Relaxed structures from a DFT study of these cases:
- a Ga dangling bond (backed by three N) near the interface of SiO2 on the polar faces of GaN
- a Ga dangling bond (backed by three N) with added O near the interface of SiO2 on the polar faces of GaN

They can include metastable forms and reference structures, such as a clean host or a free molecule. Learned potentials proposed many of the starting structures, and made any amorphous part.

A periodic cell (Ga79H5N75O74Si33, charge +1), relaxed in r2SCAN:
266
Lattice="11.4786 0 0 -0.4415 11.4701 0 0.483 -0.349 25.1699" pbc="T T T"
N 2.312 8.86 0.442
N 8.468 7.215 0.518
N 4.603 11.132 0.61
N 9.393 4.195 0.714
N 3.232 5.747 0.732
N 0.127 6.492 0.731
N 5.42 8.026 0.696
N 6.259 4.894 0.756
N 10.72 9.577 0.832
N 1.901 0.477 0.855
N 10.326 1.201 0.916
N 7.208 1.94 0.907
N 1.022 3.482 0.863
N 7.731 10.369 0.851
N 4.122 2.737 0.979
Ga 4.082 9.364 1.215
Ga 8.025 5.445 1.271
Ga 1.89 7.077 1.269
Ga 10.263 7.749 1.256
Ga 7.209 8.562 1.326
Ga 1.04 10.104 1.317
Ga 6.768 0.127 1.387
Ga 3.73 0.898 1.355
Ga 8.989 2.444 1.443
Ga 2.775 4.01 1.448
Ga 11.133 4.751 1.371
Ga 5.009 6.217 1.376
Ga 0.575 1.717 1.507
Ga 5.892 3.2 1.534
Ga 9.465 10.902 1.497
N 4.105 9.333 3.225
N 3.692 0.904 3.344
N 11.162 4.733 3.337
N 8.076 5.505 3.267
N 5.001 6.268 3.324
N 1.913 7.059 3.261
N 10.265 7.789 3.253
N 7.205 8.549 3.285
N 1.034 10.084 3.286
N 6.767 0.134 3.355
N 0.598 1.692 3.434
N 8.967 2.449 3.401
N 2.781 3.989 3.389
N 9.432 10.858 3.426
N 5.883 3.201 3.454
Ga 0.133 6.535 3.902
Ga 8.52 7.272 3.935
Ga 5.428 8.065 3.916
Ga 2.363 8.831 3.927
Ga 10.756 9.554 3.948
Ga 1.926 0.388 3.966
Ga 10.302 1.181 4.029
Ga 7.21 1.911 4.016
Ga 4.099 2.69 4.01
Ga 1.015 3.485 4.01
Ga 9.39 4.25 3.972
Ga 6.333 5.009 3.981
Ga 3.231 5.784 3.95
Ga 7.651 10.328 3.972
Ga 4.559 11.092 3.96
N 1.913 0.387 5.929
N 9.394 4.248 5.934
N 6.33 5.009 5.936
N 3.25 5.773 5.911
N 0.144 6.532 5.886
N 8.522 7.282 5.905
N 5.446 8.063 5.896
N 2.37 8.841 5.898
N 10.765 9.569 5.91
N 7.656 10.334 5.936
N 4.565 11.1 5.934
N 10.308 1.171 5.983
N 7.204 1.924 5.962
N 4.099 2.701 5.977
N 1.02 3.47 5.959
Ga 11.166 4.747 6.534
Ga 1.922 7.054 6.492
Ga 10.285 7.802 6.53
Ga 6.776 0.137 6.57
Ga 3.667 0.893 6.558
Ga 0.612 1.669 6.569
Ga 8.969 2.454 6.56
Ga 5.889 3.223 6.554
Ga 2.778 4.006 6.559
Ga 8.078 5.516 6.596
Ga 5.016 6.286 6.555
Ga 7.209 8.556 6.563
Ga 4.133 9.32 6.569
Ga 1.034 10.087 6.576
Ga 9.433 10.831 6.555
N 1.948 7.062 8.43
N 6.785 0.146 8.534
N 3.656 0.897 8.524
N 0.634 1.657 8.546
N 8.967 2.447 8.501
N 5.882 3.228 8.515
N 2.756 4.023 8.542
N 11.169 4.73 8.499
N 5.034 6.286 8.53
N 10.277 7.804 8.486
N 7.223 8.561 8.534
N 9.454 10.822 8.515
N 8.064 5.507 8.572
N 4.153 9.321 8.554
N 1.037 10.094 8.563
Ga 4.101 2.705 9.03
Ga 0.177 6.548 9.005
Ga 10.308 1.166 9.076
Ga 7.204 1.946 9.145
Ga 0.981 3.443 9.124
Ga 9.4 4.22 9.149
Ga 3.261 5.832 9.119
Ga 2.363 8.808 9.141
Ga 4.57 11.135 9.131
Ga 6.297 4.988 9.239
Ga 8.533 7.29 9.198
Ga 5.493 8.043 9.204
Ga 10.763 9.546 9.2
Ga 7.688 10.343 9.162
Ga 1.925 0.385 9.264
N 0.239 6.616 10.871
N 10.298 1.165 10.963
N 4.032 2.74 10.954
N 7.176 1.959 11.099
N 9.401 4.208 11.097
N 3.318 5.862 11.096
N 2.425 8.779 11.095
N 7.727 10.36 11.115
N 4.555 11.169 11.114
N 1.005 3.74 11.221
N 8.522 7.278 11.182
N 5.518 8.069 11.232
N 10.799 9.504 11.238
N 1.97 0.33 11.314
N 6.241 4.955 11.26
Ga 2.845 4.099 11.379
Ga 4.165 9.359 11.493
Ga 11.08 4.98 11.625
Ga 6.816 0.168 11.721
Ga 8.985 2.411 11.706
Ga 10.345 7.653 11.686
Ga 9.491 10.859 11.681
Ga 3.753 1.029 11.793
Ga 5.786 3.115 11.751
Ga 8.043 5.454 11.773
Ga 1.912 7.023 11.804
Ga 7.284 8.62 11.904
Ga 1.128 9.96 11.908
Ga 0.411 1.227 12.016
Ga 5.003 6.312 11.983
O 0.992 2.9 12.478
O 10.625 6.105 13.088
O 4.889 2.037 13.188
O 10.867 0.143 13.287
H 1.717 6.852 13.302
O 8.913 1.917 13.448
O 6.617 -0.186 13.451
O 8.184 5.31 13.56
O 7.398 8.935 13.698
O 1.405 9.69 13.666
O 4.814 6.357 13.793
Si 9.758 0.87 14.329
Si 9.596 5.588 14.265
Si 7.016 10.333 14.441
Si 4.926 2.419 14.8
O 6.031 3.622 14.874
O 3.167 8.068 14.896
Si 2.342 9.461 14.947
O 3.47 10.645 14.94
O 8.408 11.11 14.861
O 10.122 4.237 14.953
Si 3.913 6.649 15.11
O 3.44 2.933 15.179
O 2.772 5.465 15.206
O 9.607 6.822 15.305
O 10.571 1.659 15.474
O 5.349 1.19 15.742
O 0.948 3.499 15.718
O 6.006 10.204 15.711
Si 10.861 3.193 15.942
Si 2.461 4.025 15.885
O 7.353 5.814 16.03
Si 4.655 11.065 15.979
Si 6.761 4.287 16.173
O 1.497 9.522 16.305
O 4.73 6.718 16.541
Si 8.489 6.926 16.459
O 7.882 3.254 16.693
O 8.14 8.501 16.661
O 10.462 9.848 16.852
O 5.614 4.405 17.314
O 10.313 3.331 17.475
O 2.701 4.133 17.453
Si 0.453 9.568 17.515
Si 8.983 9.628 17.491
O 4.153 10.786 17.483
O 8.07 10.95 17.681
Si 5.246 5.894 17.871
O 9.093 6.45 17.88
Si 8.783 3.171 18.053
O 0.485 8.145 18.306
O 0.875 10.776 18.527
O 6.58 6.412 18.681
O 8.532 1.79 18.832
Si 2.731 4.837 18.895
O 4.054 5.781 18.95
Si 4.829 -0.208 19.018
Si 7.967 0.285 18.996
O 9.338 9.167 19.009
O 6.375 0.236 19.124
O 8.314 4.337 19.086
O 1.431 5.768 19.142
Si 8.11 5.948 19.072
O 3.953 1.132 19.276
Si 0.968 7.259 19.579
O 2.835 3.609 19.914
O 3.984 10.017 19.999
Si 1.158 -0.18 20.068
O 2.257 7.984 20.23
O 1.625 1.35 20.322
Si 3.094 2.067 20.292
O 8.102 11.042 20.341
Si 9.394 10.077 20.359
O 8.578 6.59 20.469
O 10.65 11.085 20.473
O 11.216 7.088 20.642
Si 2.838 9.325 20.929
O 1.623 10.385 21.047
Si 9.76 7.336 21.296
O 9.468 8.922 21.473
O 3.954 2.197 21.655
O 5.341 0.042 22.329
O 3.238 8.899 22.452
Si 4.834 1.488 22.796
O 9.664 6.741 22.827
O 5.729 8.967 23.417
O 4.926 4.467 23.521
O 1.114 7.658 23.527
O 6.06 2.241 23.558
O 9.782 2.228 23.634
O 8.376 4.42 23.649
O 11.076 4.588 23.552
O 2.335 5.048 23.574
O 1.13 1.194 23.739
O 6.98 6.564 23.661
O 7.798 -0.244 23.807
O 4.285 6.912 23.813
O 8.327 8.636 23.839
Si 2.297 8.701 23.777
Ga 5.609 10.711 23.771
O 9.924 10.652 23.831
Ga 0.768 5.904 23.932
Si 8.536 7.049 23.945
O 1.676 10.21 23.874
O 3.708 1.058 23.954
Ga 6.615 4.004 23.967
Ga 10.866 0.894 24.106
Si 9.804 3.769 24.055
Si 3.785 5.385 24.101
Si 5.744 7.564 24.092
Si 8.456 10.172 24.246
Si 2.328 0.29 24.261
H 7.665 1.561 25.05
H 1.516 3.082 25.009
H 11.146 9.347 24.985
H 4.681 2.413 25.132

A periodic cell (Ga79H5N75O74Si33, charge +1), relaxed in r2SCAN:
266
Lattice="11.4786 0 0 -0.4415 11.4701 0 0.483 -0.349 25.1699" pbc="T T T"
N 2.296 8.852 0.432
N 8.449 7.208 0.51
N 4.585 11.117 0.603
N 9.371 4.187 0.701
N 6.241 4.886 0.746
N 3.216 5.738 0.715
N 0.109 6.485 0.711
N 5.403 8.014 0.684
N 1.879 0.464 0.844
N 1.001 3.473 0.847
N 10.699 9.565 0.823
N 7.71 10.356 0.842
N 10.304 1.191 0.904
N 7.186 1.928 0.896
N 4.102 2.725 0.964
Ga 10.242 7.737 1.247
Ga 4.064 9.349 1.212
Ga 3.709 0.884 1.342
Ga 8.006 5.438 1.265
Ga 1.871 7.066 1.255
Ga 7.188 8.551 1.324
Ga 1.019 10.09 1.309
Ga 6.75 0.115 1.382
Ga 8.967 2.434 1.429
Ga 2.754 4 1.429
Ga 11.113 4.744 1.355
Ga 4.99 6.208 1.369
Ga 0.554 1.706 1.492
Ga 5.872 3.19 1.523
Ga 9.443 10.89 1.486
N 1.89 7.042 3.245
N 10.239 7.773 3.242
N 4.083 9.312 3.219
N 6.745 0.117 3.346
N 3.672 0.886 3.327
N 11.136 4.722 3.319
N 8.047 5.494 3.259
N 4.978 6.255 3.315
N 7.178 8.535 3.284
N 1.012 10.062 3.277
N 0.574 1.675 3.416
N 8.941 2.434 3.384
N 5.863 3.188 3.441
N 2.76 3.975 3.366
N 9.405 10.841 3.413
Ga 3.209 5.768 3.943
Ga 0.112 6.523 3.895
Ga 8.495 7.259 3.936
Ga 5.404 8.046 3.93
Ga 2.342 8.809 3.926
Ga 10.729 9.537 3.941
Ga 1.904 0.37 3.953
Ga 10.277 1.164 4.014
Ga 7.186 1.893 4.012
Ga 4.077 2.673 3.994
Ga 0.992 3.472 3.988
Ga 9.362 4.234 3.957
Ga 6.305 4.996 3.983
Ga 7.627 10.312 3.977
Ga 4.537 11.073 3.954
N 1.887 0.362 5.906
N 4.074 2.68 5.947
N 0.99 3.456 5.923
N 9.353 4.231 5.912
N 6.289 4.998 5.936
N 3.222 5.752 5.895
N 0.119 6.521 5.873
N 8.491 7.268 5.904
N 5.414 8.038 5.912
N 2.346 8.808 5.894
N 10.727 9.549 5.897
N 7.626 10.316 5.94
N 4.54 11.075 5.919
N 10.275 1.15 5.959
N 7.172 1.901 5.954
Ga 3.644 0.874 6.544
Ga 0.582 1.656 6.544
Ga 2.748 3.982 6.547
Ga 11.129 4.731 6.508
Ga 1.9 7.021 6.511
Ga 10.255 7.784 6.533
Ga 6.739 0.116 6.588
Ga 8.94 2.434 6.551
Ga 5.857 3.205 6.553
Ga 8.04 5.5 6.593
Ga 4.966 6.263 6.595
Ga 7.175 8.54 6.584
Ga 4.103 9.306 6.587
Ga 1.001 10.058 6.56
Ga 9.404 10.818 6.563
N 11.119 4.716 8.446
N 6.745 0.119 8.55
N 3.636 0.873 8.483
N 0.609 1.647 8.485
N 8.941 2.423 8.486
N 5.861 3.208 8.497
N 2.728 3.981 8.489
N 1.937 7 8.45
N 10.246 7.781 8.488
N 1.005 10.038 8.522
N 9.432 10.811 8.522
N 8.022 5.494 8.558
N 4.966 6.253 8.575
N 7.186 8.546 8.554
N 4.121 9.308 8.565
Ga 4.068 2.681 9.044
Ga 0.149 6.51 8.993
Ga 10.311 1.162 9.085
Ga 7.178 1.923 9.147
Ga 0.956 3.447 9.12
Ga 9.363 4.203 9.133
Ga 2.334 8.764 9.144
Ga 1.895 0.351 9.2
Ga 3.204 5.717 9.233
Ga 8.499 7.267 9.212
Ga 5.447 8.018 9.238
Ga 10.738 9.521 9.214
Ga 7.668 10.333 9.2
Ga 4.519 11.13 9.192
Ga 6.261 4.962 9.253
N 4.048 2.718 10.913
N 0.212 6.535 10.859
N 10.349 1.206 10.974
N 1.9 0.268 11.14
N 7.174 1.937 11.086
N 0.84 3.496 11.071
N 9.337 4.198 11.071
N 2.383 8.72 11.089
N 7.744 10.376 11.145
N 3.2 5.639 11.217
N 8.489 7.257 11.188
N 10.769 9.45 11.246
N 4.479 11.175 11.18
N 6.217 4.939 11.257
N 5.463 8.039 11.255
Ga 4.108 9.353 11.528
Ga 11.074 4.857 11.574
Ga 6.761 0.167 11.738
Ga 8.968 2.4 11.706
Ga 5.75 3.096 11.733
Ga 2.638 3.783 11.692
Ga 10.322 7.587 11.693
Ga 9.565 10.923 11.727
Ga 8.003 5.441 11.794
Ga 1.868 6.958 11.818
Ga 3.567 1.121 11.914
Ga 0.631 1.598 11.884
Ga 7.259 8.622 11.915
Ga 1.083 9.986 11.878
Ga 4.916 6.237 11.995
O 2.2 2.245 12.87
O 10.626 6.039 13.048
O 4.998 2.115 13.215
O 10.941 0.223 13.257
H 1.641 6.91 13.327
O 6.662 -0.17 13.474
O 8.965 1.944 13.456
O 8.197 5.283 13.576
O 1.515 9.765 13.618
O 7.406 8.934 13.707
O 4.846 6.357 13.808
Si 9.835 0.884 14.312
Si 9.621 5.564 14.259
Si 7.073 10.346 14.45
Si 5.017 2.47 14.822
O 8.481 11.111 14.834
O 6.113 3.675 14.909
O 3.199 8.088 14.868
Si 2.405 9.502 14.926
O 10.178 4.234 14.959
O 3.548 10.664 14.958
Si 3.936 6.665 15.112
O 2.788 5.489 15.208
O 3.559 2.982 15.287
O 9.65 6.821 15.278
O 10.604 1.666 15.497
O 5.442 1.219 15.743
O 1.008 3.495 15.718
O 6.081 10.232 15.738
Si 2.513 4.046 15.904
Si 10.92 3.195 15.955
O 7.392 5.87 16.049
Si 4.731 11.102 15.987
Si 6.817 4.339 16.204
O 1.535 9.548 16.274
Si 8.55 6.965 16.447
O 4.751 6.748 16.546
O 8.216 8.545 16.64
O 7.949 3.316 16.721
O 10.517 9.901 16.862
O 5.669 4.45 17.348
O 10.382 3.357 17.492
O 2.705 4.206 17.476
Si 0.512 9.6 17.5
Si 9.036 9.673 17.489
O 4.218 10.828 17.493
O 8.123 10.994 17.689
Si 5.287 5.943 17.88
O 9.146 6.498 17.876
Si 8.852 3.218 18.073
O 0.531 8.178 18.297
O 0.953 10.796 18.522
O 6.626 6.466 18.684
O 8.59 1.837 18.851
Si 2.775 4.897 18.916
Si 4.886 -0.164 19.024
Si 8.022 0.332 19.003
O 4.098 5.842 18.965
O 9.376 9.199 19.009
O 6.43 0.286 19.142
O 8.384 4.389 19.103
Si 8.157 5.998 19.066
O 1.476 5.819 19.193
O 4.002 1.172 19.285
Si 1.001 7.313 19.589
O 2.904 3.663 19.928
Si 1.209 -0.131 20.047
O 4.042 10.061 20.011
O 2.275 8.064 20.241
O 1.642 1.414 20.266
Si 3.121 2.111 20.276
O 8.157 11.086 20.347
Si 9.441 10.11 20.356
O 8.609 6.645 20.467
O 10.708 11.105 20.459
O 11.246 7.142 20.65
Si 2.879 9.393 20.937
O 1.696 10.489 21.059
Si 9.788 7.379 21.301
O 9.502 8.965 21.484
O 3.937 2.203 21.671
O 5.367 0.053 22.321
O 3.251 8.95 22.468
Si 4.817 1.482 22.794
O 9.678 6.761 22.827
O 5.726 8.958 23.406
O 4.92 4.467 23.502
O 11.065 4.575 23.54
O 1.129 7.637 23.495
O 6.031 2.245 23.57
O 9.761 2.221 23.624
O 8.366 4.421 23.63
O 2.323 5.03 23.562
O 1.115 1.191 23.731
O 6.972 6.555 23.65
O 7.781 -0.246 23.806
O 4.275 6.904 23.793
O 8.309 8.631 23.826
Si 2.287 8.7 23.767
O 9.907 10.646 23.827
Ga 5.594 10.698 23.774
O 3.698 1.01 23.941
Ga 0.757 5.893 23.912
Si 8.53 7.046 23.932
O 1.62 10.191 23.875
Si 9.789 3.762 24.042
Ga 6.608 4.017 23.96
Ga 10.848 0.889 24.093
Si 3.772 5.378 24.085
Si 5.734 7.555 24.079
Si 2.301 0.27 24.25
Si 8.438 10.165 24.237
H 7.642 1.545 25.039
H 1.493 3.072 24.992
H 11.128 9.337 24.976
H 4.671 2.402 25.118

A periodic cell (Ga79H5N75O74Si33, charge +2, net moment 1 μB), relaxed in r2SCAN:
266
Lattice="11.4786 0 0 -0.4415 11.4701 0 0.483 -0.349 25.1699" pbc="T T T"
N 2.321 8.853 0.418
N 8.491 7.231 0.53
N 4.606 11.133 0.596
N 9.41 4.207 0.715
N 3.262 5.74 0.733
N 0.149 6.482 0.716
N 5.425 8.037 0.686
N 1.893 0.461 0.843
N 6.301 4.966 0.792
N 10.722 9.573 0.835
N 7.729 10.375 0.846
N 10.321 1.195 0.906
N 7.213 1.958 0.877
N 4.133 2.736 0.916
N 1.034 3.473 0.858
Ga 4.08 9.372 1.225
Ga 3.725 0.9 1.337
Ga 8.081 5.471 1.334
Ga 1.903 7.073 1.269
Ga 10.293 7.747 1.269
Ga 7.217 8.576 1.346
Ga 1.042 10.089 1.329
Ga 6.773 0.144 1.386
Ga 8.997 2.449 1.444
Ga 2.785 3.997 1.448
Ga 11.157 4.749 1.384
Ga 5.011 6.254 1.426
Ga 0.571 1.709 1.503
Ga 5.9 3.224 1.486
Ga 9.465 10.899 1.502
N 4.111 9.332 3.222
N 6.772 0.142 3.343
N 3.699 0.907 3.315
N 11.172 4.736 3.337
N 8.089 5.514 3.293
N 5.007 6.279 3.345
N 1.923 7.058 3.25
N 10.275 7.788 3.255
N 7.208 8.553 3.293
N 1.044 10.077 3.286
N 0.602 1.687 3.422
N 8.972 2.454 3.391
N 5.892 3.215 3.409
N 2.794 3.988 3.374
N 9.435 10.857 3.422
Ga 0.145 6.538 3.915
Ga 2.37 8.826 3.942
Ga 1.935 0.387 3.962
Ga 10.305 1.18 4.029
Ga 7.21 1.921 4.011
Ga 4.115 2.69 3.997
Ga 1.024 3.481 4.005
Ga 9.402 4.247 3.985
Ga 6.337 5.01 3.997
Ga 3.233 5.784 3.961
Ga 8.532 7.285 3.96
Ga 5.435 8.074 3.95
Ga 10.761 9.557 3.959
Ga 7.655 10.336 3.985
Ga 4.564 11.097 3.959
N 1.923 0.383 5.913
N 4.111 2.697 5.948
N 1.024 3.471 5.939
N 9.39 4.248 5.931
N 6.324 5.012 5.944
N 3.252 5.774 5.906
N 0.153 6.539 5.887
N 8.526 7.289 5.918
N 5.449 8.059 5.919
N 2.375 8.83 5.905
N 10.766 9.572 5.912
N 7.66 10.336 5.941
N 4.571 11.097 5.923
N 10.307 1.171 5.97
N 7.203 1.926 5.95
Ga 2.788 4 6.546
Ga 11.166 4.75 6.524
Ga 1.931 7.045 6.524
Ga 10.291 7.807 6.547
Ga 6.777 0.139 6.582
Ga 3.675 0.896 6.557
Ga 0.616 1.667 6.557
Ga 8.97 2.452 6.564
Ga 5.889 3.221 6.567
Ga 8.075 5.519 6.606
Ga 5.003 6.281 6.595
Ga 7.211 8.562 6.592
Ga 4.134 9.324 6.587
Ga 1.038 10.087 6.582
Ga 9.437 10.839 6.573
N 6.79 0.139 8.54
N 3.67 0.895 8.505
N 0.643 1.658 8.503
N 8.966 2.443 8.497
N 5.885 3.223 8.513
N 2.767 4.007 8.489
N 11.154 4.736 8.469
N 1.962 7.032 8.465
N 10.282 7.806 8.497
N 9.466 10.835 8.528
N 8.054 5.511 8.57
N 5.003 6.27 8.572
N 7.221 8.565 8.557
N 4.154 9.317 8.562
N 1.044 10.082 8.555
Ga 0.174 6.537 9.011
Ga 10.334 1.186 9.097
Ga 4.093 2.709 9.055
Ga 1.001 3.459 9.086
Ga 9.394 4.218 9.147
Ga 1.934 0.389 9.245
Ga 7.204 1.941 9.157
Ga 3.236 5.752 9.214
Ga 8.535 7.287 9.214
Ga 5.485 8.031 9.232
Ga 2.365 8.796 9.154
Ga 10.769 9.551 9.221
Ga 7.706 10.351 9.198
Ga 4.571 11.135 9.15
Ga 6.291 4.978 9.257
N 4.027 2.743 10.942
N 0.239 6.564 10.882
N 10.359 1.229 10.986
N 0.862 3.541 11.041
N 7.172 1.953 11.103
N 9.367 4.211 11.084
N 2.416 8.764 11.108
N 7.782 10.382 11.145
N 4.556 11.158 11.125
N 3.239 5.691 11.202
N 8.525 7.272 11.19
N 5.502 8.043 11.248
N 10.806 9.492 11.242
N 1.961 0.366 11.255
N 6.234 4.946 11.263
Ga 4.161 9.352 11.519
Ga 11.095 4.89 11.607
Ga 6.821 0.164 11.735
Ga 8.974 2.414 11.718
Ga 5.756 3.107 11.744
Ga 2.664 3.886 11.662
Ga 10.351 7.628 11.7
Ga 9.582 10.937 11.735
Ga 3.738 1.045 11.791
Ga 8.028 5.456 11.788
Ga 1.901 7.001 11.793
Ga 0.581 1.619 11.899
Ga 7.291 8.628 11.909
Ga 1.109 10.027 11.899
Ga 4.955 6.26 11.999
O 1.797 2.725 12.956
O 10.645 6.053 13.078
O 4.893 2.037 13.197
O 10.921 0.222 13.279
H 1.705 6.856 13.315
O 8.918 1.921 13.459
O 6.172 11.245 13.454
O 8.199 5.281 13.567
O 1.422 9.685 13.637
O 7.409 8.909 13.702
O 4.845 6.36 13.809
Si 9.793 0.869 14.32
Si 9.616 5.556 14.267
Si 7.042 10.313 14.441
Si 4.937 2.396 14.813
O 8.433 11.097 14.835
O 6.029 3.61 14.892
O 3.124 8.021 14.873
Si 2.34 9.441 14.926
O 3.496 10.594 14.926
O 10.151 4.211 14.955
O 2.777 5.419 15.142
Si 3.905 6.619 15.102
O 3.466 2.889 15.261
O 9.617 6.794 15.305
O 10.55 1.645 15.516
O 5.376 1.151 15.732
O 6.034 10.175 15.714
O 0.956 3.465 15.773
Si 2.465 4.004 15.881
Si 10.866 3.172 15.969
O 7.344 5.808 16.034
Si 4.677 11.029 15.96
Si 6.756 4.281 16.185
O 1.477 9.509 16.273
O 4.697 6.702 16.547
Si 8.491 6.91 16.451
O 8.129 8.483 16.643
O 7.882 3.253 16.704
O 10.434 9.834 16.837
O 5.616 4.407 17.336
O 2.707 4.22 17.439
O 10.311 3.341 17.498
Si 0.427 9.536 17.474
Si 8.954 9.618 17.474
O 4.157 10.746 17.464
O 8.041 10.94 17.673
Si 5.244 5.898 17.878
O 9.089 6.448 17.884
Si 8.781 3.172 18.062
O 0.463 8.111 18.262
O 0.856 10.718 18.512
O 6.578 6.424 18.686
O 8.534 1.785 18.835
Si 2.734 4.882 18.891
Si 4.808 -0.19 18.976
Si 7.94 0.292 18.976
O 4.066 5.807 18.98
O 9.301 9.151 18.996
O 6.343 0.285 19.103
O 8.302 4.334 19.098
Si 8.104 5.944 19.072
O 3.894 1.138 19.193
O 1.44 5.8 19.19
Si 0.948 7.29 19.57
O 2.824 3.625 19.884
Si 1.1 -0.178 20.015
O 3.976 10.076 20.02
O 1.493 1.387 20.14
Si 2.973 2.057 20.16
O 2.202 8.072 20.233
Si 9.34 10.065 20.339
O 8.053 11.034 20.326
O 8.569 6.568 20.487
O 10.613 11.05 20.46
O 11.198 7.133 20.635
Si 2.805 9.399 20.927
O 1.63 10.509 21.052
Si 9.742 7.35 21.285
O 9.397 8.923 21.472
O 3.711 2.059 21.604
O 5.469 0.076 22.29
O 3.214 8.98 22.465
Si 4.653 1.392 22.675
O 9.702 6.777 22.838
O 5.873 2.287 23.34
O 5.692 8.952 23.387
O 11.142 4.537 23.539
O 1.168 7.581 23.48
O 4.997 4.337 23.596
O 8.477 4.485 23.601
O 2.39 4.954 23.581
O 1.106 1.185 23.732
O 9.754 2.225 23.656
O 7.003 6.522 23.688
O 4.368 6.802 23.745
O 7.778 -0.245 23.808
O 8.253 8.625 23.845
Si 2.264 8.697 23.767
O 9.903 10.634 23.817
Ga 5.596 10.693 23.794
O 3.682 0.882 23.895
Ga 0.825 5.849 23.927
O 1.531 10.153 23.89
Ga 6.743 4.495 24.025
Si 8.594 7.065 23.966
Ga 10.841 0.88 24.099
Si 9.854 3.764 24.065
Si 3.822 5.316 24.123
Si 5.747 7.57 24.097
Si 8.438 10.168 24.245
Si 2.254 0.226 24.259
H 7.719 1.574 25.022
H 1.519 3.077 25.003
H 11.153 9.347 24.989
H 4.679 2.425 25.07
